Relaxed structures from a DFT study of a Si dangling bond (backed by three Si) near the interface of SiO2 on Si(001) under 1.5% biaxial tension

They can include metastable forms and reference structures, such as a clean host or a free molecule. Learned potentials proposed many of the starting structures, and made any amorphous part.

A periodic cell (H11O138Si266, net moment 1 μB), relaxed in HSE06:
415
Lattice="11.0519 11.0519 0 -11.0519 11.0519 0 0.5807 0.1501 29.684" pbc="T T T"
O -8.184 8.312 0.187
O 2.856 8.312 0.182
O -2.604 2.741 0.289
O -2.598 13.788 0.29
Si 1.699 7.21 0.628
Si 3.984 9.438 0.646
Si 1.711 18.262 0.63
Si -1.745 9.25 0.739
Si -7.062 9.445 0.651
Si -9.727 12.32 0.717
Si 1.327 12.32 0.719
Si -6.581 15.247 0.663
Si 4.472 15.232 0.654
Si -1.742 20.29 0.728
Si -3.455 7.498 0.788
Si -3.689 12.648 0.786
Si 7.36 12.649 0.783
Si -1.484 3.812 0.87
Si -1.48 14.861 0.872
Si -3.438 18.536 0.851
Si 2.88 5.508 1.867
Si -5.372 8.329 1.935
Si 5.669 8.311 1.927
Si 2.891 16.559 1.863
Si -2.601 5.594 1.979
Si 0.098 8.328 1.968
Si -8.187 11.06 1.987
Si 2.869 11.058 1.986
Si -2.602 16.627 1.998
Si 0.1 19.375 1.962
Si -2.618 11.007 2.08
Si 8.432 11.001 2.066
Si -5.293 13.86 2.053
Si 5.76 13.859 2.053
Si 0.066 2.637 2.159
Si 0.072 13.69 2.16
Si 1.518 4.137 3.295
Si -6.745 6.872 3.254
Si 4.299 6.866 3.258
Si -9.579 9.696 3.342
Si 1.476 9.697 3.344
Si -6.758 12.449 3.307
Si 4.296 12.447 3.306
Si 1.525 15.191 3.293
Si -3.971 4.222 3.384
Si -1.182 6.884 3.357
Si -4.092 9.71 3.38
Si 6.963 9.697 3.363
Si -3.976 15.265 3.397
Si -1.182 17.937 3.355
Si -1.261 12.333 3.489
Si 9.787 12.326 3.482
Si -8.149 8.271 4.611
Si 2.903 8.272 4.614
Si -2.64 19.336 4.646
Si -2.625 2.769 4.71
Si -5.403 5.549 4.697
Si 0.175 5.505 4.696
Si -2.64 8.286 4.652
Si -5.425 11.088 4.723
Si 5.631 11.083 4.713
Si -8.148 13.825 4.656
Si -2.624 13.819 4.721
Si 2.908 13.824 4.654
Si -5.406 16.6 4.701
Si 0.181 16.557 4.695
Si 0.147 11.007 4.783
Si 0.143 22.057 4.782
Si -1.219 4.129 6.036
Si -4.01 6.924 6.028
Si 1.55 6.903 6.013
Si -6.803 9.662 6.006
Si 4.253 9.663 6.005
Si -9.525 12.442 6.033
Si 1.53 12.443 6.034
Si 7.028 12.457 6.045
Si -6.778 15.203 6.025
Si -1.215 15.184 6.037
Si 4.277 15.203 6.022
Si -4.009 17.976 6.026
Si 1.552 17.955 6.014
Si -1.272 9.634 6.057
Si -4.025 12.457 6.054
Si -1.275 20.683 6.056
Si 0.146 2.753 7.392
Si -2.621 5.518 7.351
Si 2.909 5.531 7.384
Si -5.403 8.306 7.365
Si 0.138 8.259 7.361
Si 5.651 8.306 7.365
Si -8.165 11.046 7.365
Si 2.891 11.046 7.364
Si -2.638 11.055 7.384
Si 8.413 11.057 7.38
Si -5.399 13.835 7.379
Si 0.148 13.805 7.392
Si 5.655 13.834 7.375
Si -2.62 16.571 7.351
Si 2.911 16.583 7.383
Si 0.137 19.311 7.36
Si 1.529 4.137 8.72
Si -1.236 6.881 8.699
Si 4.289 6.92 8.73
Si -4.034 9.687 8.721
Si 1.501 9.662 8.699
Si 7.019 9.689 8.719
Si -6.784 12.442 8.688
Si -1.25 12.429 8.736
Si 4.27 12.442 8.687
Si 9.8 12.429 8.735
Si -3.998 15.205 8.712
Si 1.531 15.189 8.72
Si 7.053 15.204 8.711
Si -1.236 17.934 8.699
Si 4.289 17.972 8.731
Si 1.498 20.714 8.7
Si -2.636 8.267 10.012
Si 8.417 8.27 10.011
Si -5.424 11.092 10.048
Si 5.63 11.092 10.048
Si 0.14 16.557 10.05
Si 0.139 5.505 10.051
Si 2.884 8.306 10.063
Si 0.136 11.032 10.062
Si -8.133 13.812 10.06
Si -2.637 13.823 10.079
Si 2.921 13.812 10.059
Si 8.414 13.823 10.079
Si -5.366 16.585 10.061
Si 5.686 16.584 10.061
Si 2.883 19.358 10.063
Si 0.134 22.085 10.063
Si -1.236 4.149 11.416
Si 4.313 4.146 11.402
Si -3.986 6.912 11.405
Si 1.522 6.877 11.388
Si 7.066 6.913 11.403
Si -1.275 9.631 11.361
Si 9.776 9.632 11.362
Si -6.805 9.73 11.393
Si 4.248 9.731 11.393
Si -9.509 12.417 11.385
Si 1.545 12.416 11.384
Si -4.07 12.469 11.414
Si 6.983 12.469 11.416
Si -1.235 15.201 11.415
Si 4.314 15.198 11.403
Si 1.522 17.929 11.389
Si 0.172 2.742 12.699
Si 2.952 5.528 12.735
Si 0.081 8.213 12.696
Si -5.4 8.34 12.663
Si 5.653 8.34 12.664
Si -2.708 11.003 12.651
Si 8.344 11.003 12.653
Si 0.173 13.794 12.697
Si 2.952 16.58 12.735
Si 0.082 19.266 12.696
Si -2.609 5.533 12.781
Si -8.163 11.083 12.812
Si 2.89 11.083 12.812
Si -5.405 13.866 12.842
Si 5.647 13.866 12.844
Si -2.608 16.586 12.779
Si -1.3 12.38 13.885
Si 9.751 12.381 13.888
Si 1.58 4.113 14.046
Si 4.331 6.991 14.034
Si 1.456 9.579 13.988
Si 1.58 15.165 14.046
Si 4.331 18.043 14.035
Si 1.456 20.631 13.989
Si -4.068 9.668 14.07
Si 6.984 9.668 14.072
Si -1.243 6.89 14.168
Si -6.79 12.487 14.224
Si 4.262 12.488 14.225
Si -3.982 15.269 14.184
Si 7.07 15.269 14.187
Si -1.243 17.943 14.167
Si -0.017 10.917 15.21
Si 11.034 10.917 15.211
Si -2.531 13.758 15.333
Si 8.521 13.758 15.336
Si 0.223 5.456 15.404
Si -2.687 8.315 15.449
Si 2.858 8.283 15.362
Si 8.365 8.315 15.45
Si 0.223 16.509 15.402
Si 2.858 19.335 15.364
Si -5.228 5.841 15.475
Si 5.824 5.841 15.474
Si -5.378 11.065 15.489
Si 5.674 11.065 15.49
Si 3.072 3.029 15.578
Si 3.072 14.081 15.579
O 1.038 0.891 15.931
O 1.038 11.943 15.931
Si -0.783 3.689 16.579
Si -0.784 14.742 16.575
Si 4.252 4.709 16.681
Si 1.804 6.642 16.708
Si -6.953 9.754 16.692
Si 4.099 9.753 16.69
Si -1.544 9.905 16.691
Si 9.508 9.905 16.693
Si -3.663 12.221 16.709
Si 7.389 12.221 16.711
Si 4.252 15.761 16.681
Si 1.803 17.694 16.708
Si 0.824 2.043 17.047
O 2.338 2.641 17.043
Si -4.047 7.232 17.047
Si 7.006 7.231 17.047
Si 0.822 13.096 17.045
O 2.336 13.693 17.043
O 3.035 5.684 17.235
O -2.587 11.076 17.216
O 8.465 11.075 17.218
O 3.034 16.736 17.236
H -7.856 10.682 17.428
H 3.195 10.68 17.428
H -1.202 4.082 17.939
O -5.969 15.112 17.925
H -1.204 15.136 17.935
O 5.082 15.112 17.927
O 1.022 7.285 17.988
O -0.933 9.109 17.99
O -4.19 13.119 17.97
O 6.861 13.119 17.972
O 1.021 18.336 17.988
O -0.934 20.16 17.992
Si -5.562 8.661 18.178
Si 5.49 8.66 18.175
O 0.332 1.274 18.38
O 0.325 12.329 18.378
Si -4.652 14.518 18.642
Si 6.401 14.519 18.643
O -3.421 4.539 18.66
O -1.401 6.562 18.736
Si -0.324 7.789 18.721
O -3.421 15.59 18.662
O -1.401 17.613 18.738
Si -0.325 18.84 18.723
Si -2.97 6.101 18.909
Si -2.971 17.152 18.91
O -4.952 9.948 19.018
O 6.098 9.949 19.014
O -6.147 7.639 19.331
O 4.905 7.639 19.329
Si 0.073 1.24 19.968
Si 0.072 12.294 19.967
O -5.113 14.195 20.141
O 5.94 14.198 20.142
O 0.106 8.269 20.206
O 0.107 19.319 20.207
O -1.52 12.235 20.322
O 9.531 12.231 20.315
O 0.747 2.581 20.539
O -3.229 6.354 20.506
Si -5.25 10.53 20.506
Si 5.799 10.531 20.502
O -10.339 10.906 20.539
O 0.714 10.908 20.533
O 0.751 13.634 20.535
O -3.23 17.405 20.507
O -6.215 11.823 20.557
O 4.836 11.826 20.553
O -7.697 13.957 20.785
O 3.358 13.959 20.793
Si -6.353 7.787 20.936
Si 4.697 7.789 20.933
Si -6.213 13.384 20.996
Si 4.843 13.385 20.998
O 1.756 4.981 21.136
O -3.835 10.999 21.106
O 7.215 10.998 21.101
O 1.756 16.034 21.133
Si 0.048 9.569 21.168
Si 0.045 20.618 21.17
O 3.173 7.343 21.25
O -5.996 9.33 21.322
O 5.052 9.333 21.317
O 3.175 18.393 21.255
Si 1.904 3.358 21.351
Si -2.292 11.298 21.41
Si 8.758 11.295 21.403
Si 1.904 14.411 21.352
O -1.515 9.881 21.465
O 9.532 9.877 21.46
O -5.386 6.822 21.792
O 5.666 6.827 21.791
Si 2.442 6.136 22.047
Si -3.913 6.186 21.97
Si -3.916 17.238 21.97
Si 2.442 17.185 22.048
O -3.992 4.631 22.445
O -4 15.684 22.446
O 0.806 9.246 22.548
O -5.714 13.592 22.522
O 5.348 13.587 22.522
O 0.797 20.292 22.554
O -2.199 12.041 22.829
O 8.851 12.039 22.821
O 1.668 2.908 22.878
O 3.583 5.341 22.872
O 1.662 13.963 22.878
O 3.579 16.383 22.872
O 1.396 6.761 23.104
O -3.147 7.022 23.129
O 1.395 17.808 23.104
O -3.149 18.071 23.131
Si -4.756 14.581 23.375
Si 6.303 14.579 23.374
H 2.088 3.386 23.598
H 2.085 14.437 23.599
Si 0.715 8.105 23.687
Si 0.711 19.15 23.691
O -0.815 7.78 24.018
O -0.815 18.816 24.026
O -3.744 13.637 24.213
O 7.318 13.639 24.214
Si -2.834 12.297 24.28
Si 8.225 12.295 24.275
Si 4.016 5.193 24.406
O -5.668 15.4 24.433
O 5.388 15.399 24.429
Si 4.016 16.237 24.406
Si -2.277 7.316 24.463
Si -2.282 18.364 24.468
O -3.698 10.973 24.706
O 7.356 10.976 24.705
O 1.436 8.618 25.026
O 1.435 19.663 25.028
O 2.788 4.351 25.062
O 4.215 6.649 25.06
O 2.791 15.392 25.068
O 4.212 17.697 25.053
O -2.157 5.925 25.303
O -1.585 12.582 25.27
O 9.485 12.57 25.256
O -2.177 16.978 25.317
O -2.901 8.521 25.373
O 8.15 8.524 25.371
O -5.423 8.899 25.471
O 5.627 8.907 25.47
H -8.148 10.626 25.479
H 2.899 10.636 25.483
Si -4.002 9.686 25.662
Si 7.05 9.689 25.661
O 0.832 2.744 25.9
O 0.807 13.818 25.903
Si -6.345 7.734 26.146
Si -8.808 9.485 26.124
Si 2.24 9.493 26.125
Si 4.706 7.743 26.15
Si 2.105 3.64 26.345
Si 2.097 14.688 26.349
Si -0.669 2.277 26.36
Si -0.688 13.343 26.373
O -1.459 3.664 26.718
Si -1.89 5.238 26.745
O -7.657 8.486 26.742
O 3.391 8.496 26.743
O -1.484 14.727 26.741
Si -1.89 16.309 26.764
O 3.229 13.75 27.016
O -7.795 13.779 27.012
O 5.462 15.219 27.144
O -5.496 6.865 27.239
O 5.556 6.882 27.249
O 1.201 10.078 27.236
O -4.025 10.333 27.158
O 7.029 10.334 27.158
O -5.542 15.232 27.159
O 1.211 21.124 27.237
O 1.668 4.819 27.344
O 1.682 15.867 27.357
O -0.654 17.139 27.438
O -0.437 1.161 27.53
O -0.678 6.077 27.453
O -0.443 12.225 27.539
O -5.594 12.521 27.493
O 5.444 12.508 27.486
O -3.28 5.375 27.561
O -3.256 16.494 27.615
Si -6.352 13.934 27.723
Si 4.675 13.914 27.72
Si 6.182 16.525 27.809
Si -4.855 16.554 27.831
Si 0.225 10.905 28.237
Si 11.282 10.897 28.234
Si -4.798 11.293 28.213
Si 6.249 11.29 28.211
Si 0.619 5.581 28.299
Si 0.629 16.638 28.301
O 10.167 9.875 28.844
O -0.888 9.886 28.853
O 1.441 6.779 29.011
H -3.163 7.393 29.042
O 5.207 10.349 29.025
O -5.843 10.357 29.027
O 1.455 17.834 29.012
O -3.716 12.001 29.178
O 7.326 12.008 29.174
O 4.48 14.246 29.294
O -6.567 14.266 29.294
H 2.487 2.329 29.413
O 0.053 4.506 29.353
H 2.479 13.386 29.415
O 0.045 15.573 29.354
O 5.908 16.448 29.41
O -5.149 16.475 29.428
O -10.018 11.373 29.549
O 1.037 11.375 29.549

A periodic cell (H11O138Si266, charge -1), relaxed in HSE06:
415
Lattice="11.0519 11.0519 0 -11.0519 11.0519 0 0.5807 0.1501 29.684" pbc="T T T"
O -8.19 8.313 0.191
O 2.863 8.307 0.191
O -2.606 2.742 0.298
O -2.605 13.794 0.298
Si -3.513 18.474 0.508
Si 1.71 7.206 0.634
Si 1.693 18.27 0.638
Si -1.743 9.249 0.749
Si -7.07 9.446 0.654
Si 4.02 9.412 0.668
Si -9.727 12.33 0.729
Si 1.325 12.323 0.731
Si -6.586 15.223 0.667
Si 4.47 15.237 0.665
Si -1.823 20.224 0.716
Si -3.455 7.498 0.798
Si 7.367 12.638 0.799
Si -3.693 12.655 0.791
Si -1.485 3.81 0.878
Si -1.515 14.902 0.892
Si 2.89 5.507 1.874
Si -5.377 8.331 1.939
Si 5.752 8.271 1.878
Si 2.882 16.564 1.865
Si -2.655 16.714 1.935
Si -2.602 5.593 1.987
Si 0.104 8.327 1.973
Si -8.19 11.061 1.996
Si 2.878 11.052 1.981
Si 0.07 19.383 1.952
Si -2.618 11.012 2.083
Si 8.437 10.981 2.064
Si -5.287 13.865 2.07
Si 5.759 13.856 2.057
Si 0.059 2.635 2.174
Si 0.059 13.707 2.154
Si 4.33 6.888 3.234
Si 1.519 4.139 3.297
Si -6.751 6.873 3.257
Si -9.591 9.686 3.333
Si 1.483 9.701 3.344
Si 6.947 9.69 3.345
Si -6.757 12.45 3.311
Si 4.293 12.446 3.311
Si 1.52 15.193 3.297
Si -1.199 17.925 3.329
Si -3.975 4.22 3.389
Si -1.181 6.885 3.36
Si -4.093 9.713 3.381
Si -3.953 15.299 3.372
Si -1.259 12.341 3.489
Si 9.771 12.32 3.483
Si -8.154 8.276 4.611
Si 2.915 8.27 4.601
Si -2.644 19.336 4.62
Si -2.626 2.77 4.717
Si 0.178 5.507 4.7
Si -5.406 5.551 4.698
Si -2.64 8.289 4.652
Si -5.425 11.09 4.726
Si 5.639 11.084 4.709
Si -8.148 13.825 4.659
Si -2.628 13.834 4.707
Si 2.905 13.827 4.652
Si -5.403 16.603 4.687
Si 0.174 16.57 4.685
Si 0.147 11.01 4.78
Si 0.139 22.055 4.777
Si -1.221 4.132 6.037
Si -4.011 6.925 6.028
Si 1.556 6.909 6.006
Si -6.804 9.662 6.007
Si 4.255 9.668 5.998
Si -9.529 12.44 6.03
Si 1.53 12.446 6.033
Si -4.02 12.467 6.046
Si 7.023 12.46 6.048
Si -6.773 15.209 6.017
Si -1.213 15.19 6.029
Si 4.275 15.205 6.022
Si -4.007 17.981 6.013
Si 1.55 17.955 6.011
Si -1.283 20.678 6.043
Si -1.27 9.638 6.056
Si -2.621 16.575 7.342
Si 0.146 2.754 7.39
Si -2.621 5.521 7.352
Si 2.911 5.533 7.379
Si -5.403 8.308 7.366
Si 0.141 8.261 7.357
Si 5.652 8.307 7.356
Si -8.166 11.048 7.363
Si 2.891 11.046 7.36
Si -2.639 11.061 7.379
Si 8.413 11.056 7.373
Si -5.398 13.839 7.374
Si 0.145 13.81 7.388
Si 5.655 13.838 7.377
Si 2.911 16.588 7.381
Si 0.134 19.314 7.353
Si 1.53 4.139 8.716
Si -1.235 6.885 8.697
Si 4.29 6.923 8.725
Si -4.032 9.691 8.719
Si 1.501 9.666 8.697
Si 7.018 9.69 8.714
Si -6.783 12.445 8.684
Si -1.249 12.432 8.733
Si 4.269 12.444 8.685
Si 9.799 12.428 8.731
Si -3.997 15.209 8.707
Si 1.53 15.192 8.717
Si 7.052 15.208 8.713
Si -1.237 17.935 8.694
Si 4.289 17.973 8.731
Si 1.496 20.714 8.696
Si 0.14 5.507 10.047
Si -2.635 8.271 10.011
Si 8.416 8.271 10.007
Si -5.423 11.095 10.046
Si 5.63 11.093 10.044
Si 0.139 16.56 10.046
Si 2.884 8.307 10.059
Si 0.136 11.034 10.061
Si -8.132 13.814 10.056
Si -2.638 13.825 10.076
Si 2.92 13.814 10.056
Si 8.414 13.823 10.076
Si -5.366 16.587 10.057
Si 5.687 16.588 10.063
Si 2.882 19.36 10.06
Si 0.135 22.086 10.06
Si -1.235 4.15 11.412
Si 4.314 4.148 11.399
Si -3.985 6.915 11.404
Si 1.523 6.878 11.386
Si 7.066 6.914 11.4
Si -1.275 9.634 11.361
Si 9.775 9.632 11.359
Si -6.805 9.732 11.391
Si 4.248 9.732 11.39
Si -9.508 12.418 11.382
Si 1.544 12.418 11.383
Si -4.069 12.471 11.413
Si 6.982 12.47 11.413
Si -1.235 15.202 11.412
Si 4.313 15.199 11.401
Si 1.522 17.93 11.387
Si 0.173 2.743 12.695
Si 2.952 5.529 12.733
Si 0.082 8.215 12.695
Si -5.399 8.342 12.663
Si 5.653 8.341 12.661
Si -2.708 11.005 12.652
Si 8.344 11.004 12.651
Si 0.172 13.796 12.696
Si 2.951 16.581 12.734
Si 0.081 19.267 12.695
Si -2.608 5.534 12.779
Si -8.162 11.084 12.81
Si 2.89 11.084 12.81
Si -5.405 13.867 12.841
Si 5.647 13.867 12.841
Si -2.609 16.586 12.778
Si -1.299 12.382 13.886
Si 9.753 12.381 13.885
Si 1.581 4.113 14.044
Si 4.332 6.992 14.033
Si 1.457 9.58 13.987
Si 1.58 15.165 14.045
Si 4.331 18.044 14.033
Si 1.456 20.632 13.987
Si -4.068 9.669 14.071
Si 6.984 9.668 14.069
Si -1.242 6.891 14.167
Si -6.789 12.488 14.223
Si 4.262 12.488 14.223
Si -3.981 15.27 14.184
Si 7.071 15.27 14.184
Si -1.244 17.943 14.166
Si -0.018 10.917 15.21
Si 11.034 10.917 15.209
Si -2.531 13.758 15.334
Si 8.521 13.758 15.333
Si 0.223 5.456 15.402
Si -2.688 8.314 15.45
Si 2.858 8.283 15.362
Si 8.363 8.314 15.449
Si 0.222 16.509 15.402
Si 2.858 19.336 15.362
Si -5.228 5.841 15.474
Si 5.824 5.841 15.473
Si -5.378 11.065 15.489
Si 5.673 11.065 15.489
Si 3.072 3.03 15.576
Si 3.072 14.082 15.577
O 1.037 0.887 15.937
O 1.038 11.939 15.936
Si -0.782 3.689 16.576
Si -0.782 14.742 16.577
Si 4.253 4.708 16.679
Si 1.805 6.641 16.706
Si -6.953 9.753 16.691
Si 4.099 9.753 16.691
Si -1.544 9.903 16.691
Si 9.507 9.904 16.689
Si -3.662 12.22 16.71
Si 7.389 12.221 16.709
Si 4.252 15.76 16.68
Si 1.804 17.694 16.707
Si 0.824 2.044 17.047
O 2.338 2.641 17.042
Si -4.047 7.231 17.049
Si 7.004 7.231 17.048
Si 0.824 13.096 17.047
O 2.338 13.693 17.044
O 3.036 5.684 17.236
O -2.586 11.075 17.218
O 8.465 11.075 17.217
O 3.035 16.736 17.236
H -7.855 10.68 17.431
H 3.196 10.68 17.43
H -1.2 4.082 17.937
O -5.969 15.11 17.925
H -1.199 15.133 17.939
O 5.083 15.112 17.927
O 1.022 7.282 17.987
O -0.933 9.107 17.992
O -4.189 13.117 17.972
O 6.862 13.119 17.971
O 1.022 18.336 17.988
O -0.934 20.16 17.99
Si -5.563 8.658 18.177
Si 5.488 8.658 18.177
O 0.332 1.281 18.384
O 0.33 12.332 18.382
Si -4.652 14.517 18.642
Si 6.4 14.517 18.643
O -3.421 4.537 18.664
O -1.401 6.561 18.74
Si -0.323 7.788 18.721
O -3.421 15.588 18.661
O -1.401 17.613 18.737
Si -0.324 18.841 18.721
Si -2.971 6.1 18.912
Si -2.971 17.151 18.909
O -4.955 9.946 19.017
O 6.097 9.946 19.017
O -6.148 7.638 19.331
O 4.902 7.638 19.331
Si 0.074 1.242 19.971
Si 0.074 12.292 19.97
O -5.114 14.195 20.14
O 5.939 14.194 20.142
O 0.11 8.266 20.205
O 0.107 19.321 20.204
O -1.519 12.231 20.322
O 9.533 12.233 20.321
O 0.75 2.581 20.545
O -3.228 6.351 20.509
Si -5.252 10.528 20.505
Si 5.801 10.528 20.505
O -10.337 10.907 20.537
O 0.715 10.905 20.534
O 0.751 13.63 20.544
O -3.229 17.403 20.506
O -6.214 11.822 20.557
O 4.838 11.822 20.557
O -7.695 13.955 20.792
O 3.358 13.954 20.792
Si -6.354 7.785 20.936
Si 4.699 7.784 20.936
Si -6.21 13.382 20.999
Si 4.843 13.382 21
O 1.757 4.981 21.141
O -3.834 10.994 21.102
O 7.218 10.996 21.1
O 1.758 16.03 21.139
Si 0.049 9.566 21.169
Si 0.048 20.619 21.171
O 3.175 7.339 21.256
O -5.998 9.329 21.321
O 5.055 9.329 21.321
O 3.176 18.389 21.256
Si 1.906 3.357 21.359
Si -2.292 11.292 21.408
Si 8.76 11.296 21.409
Si 1.906 14.408 21.358
O -1.516 9.875 21.459
O 9.537 9.879 21.464
O -5.385 6.822 21.791
O 5.667 6.82 21.789
Si -3.914 6.183 21.974
Si -3.912 17.235 21.972
Si 2.443 6.133 22.056
Si 2.442 17.183 22.055
O -3.995 4.629 22.447
O -3.994 15.679 22.444
O 0.806 9.243 22.549
O -5.705 13.587 22.522
O 5.346 13.587 22.523
O 0.807 20.293 22.549
O -2.201 12.032 22.827
O 8.848 12.041 22.825
O 1.668 2.906 22.884
O 3.581 5.334 22.878
O 1.669 13.956 22.883
O 3.579 16.384 22.878
O 1.395 6.761 23.107
O -3.149 7.019 23.133
O 1.393 17.809 23.104
O -3.145 18.071 23.129
Si -4.749 14.577 23.377
Si 6.301 14.577 23.379
H 2.086 3.379 23.609
H 2.081 14.432 23.609
Si 0.713 8.105 23.692
Si 0.713 19.154 23.692
O -0.818 7.78 24.014
O -0.817 18.83 24.016
O -3.736 13.632 24.212
O 7.315 13.636 24.216
Si -2.828 12.289 24.282
Si 8.222 12.291 24.283
Si 4.018 5.187 24.414
O -5.663 15.398 24.43
O 5.386 15.397 24.431
Si 4.013 16.236 24.415
Si -2.277 7.314 24.468
Si -2.279 18.366 24.469
O -3.698 10.968 24.707
O 7.353 10.97 24.704
O 1.431 8.622 25.029
O 1.44 19.667 25.025
O 2.794 4.338 25.07
O 4.213 6.648 25.055
O 2.788 15.393 25.073
O 4.214 17.697 25.057
O -2.153 5.924 25.306
O -1.571 12.564 25.261
O 9.481 12.571 25.259
O -2.162 16.976 25.305
O -2.901 8.519 25.376
O 8.149 8.524 25.367
O -5.423 8.898 25.476
O 5.627 8.901 25.478
H -8.148 10.625 25.489
H 2.899 10.63 25.492
Si -4.003 9.684 25.67
Si 7.048 9.687 25.672
O 0.823 2.748 25.895
O 0.824 13.795 25.898
Si -8.813 9.487 26.134
Si 2.24 9.488 26.135
Si -6.347 7.733 26.154
Si 4.707 7.734 26.156
Si -0.672 2.275 26.368
Si 2.101 3.632 26.353
Si -0.675 13.329 26.367
Si 2.099 14.682 26.358
O -1.464 3.664 26.72
O -7.66 8.485 26.745
O 3.388 8.484 26.744
O -1.468 14.713 26.716
Si -1.889 5.238 26.752
Si -1.89 16.293 26.753
O 3.24 13.75 27.015
O -7.814 13.757 27.024
O 5.468 15.219 27.149
O -5.496 6.865 27.243
O 5.55 6.866 27.246
O 1.202 10.07 27.244
O -4.023 10.333 27.163
O 7.028 10.343 27.158
O -5.587 15.228 27.155
O 1.201 21.122 27.238
O 1.665 4.816 27.347
O 1.672 15.853 27.365
O -0.658 17.122 27.43
O -0.436 1.164 27.534
O -0.674 6.077 27.454
O -0.44 12.211 27.534
O -5.6 12.511 27.483
O 5.447 12.508 27.498
O -3.279 5.382 27.564
O -3.279 16.42 27.562
Si -6.366 13.919 27.728
Si 4.681 13.913 27.73
Si -4.862 16.536 27.829
Si 6.183 16.525 27.818
Si 0.227 10.9 28.247
Si 11.277 10.896 28.249
Si -4.802 11.293 28.218
Si 6.25 11.286 28.227
Si 0.621 5.58 28.307
Si 0.619 16.631 28.311
O -0.887 9.88 28.859
O 10.166 9.89 28.86
O 1.444 6.776 29.016
O 5.206 10.347 29.033
O -5.846 10.352 29.027
O 1.455 17.827 29.011
H -3.161 7.394 29.051
O -3.724 12.007 29.182
O 7.327 12.012 29.183
O -6.562 14.227 29.305
O 4.477 14.255 29.299
H 2.482 2.364 29.447
O 0.048 4.506 29.356
H 2.479 13.383 29.421
O 0.035 15.571 29.364
O -5.163 16.44 29.421
O 5.91 16.451 29.417
O -9.988 11.387 29.533
O 1.034 11.377 29.556
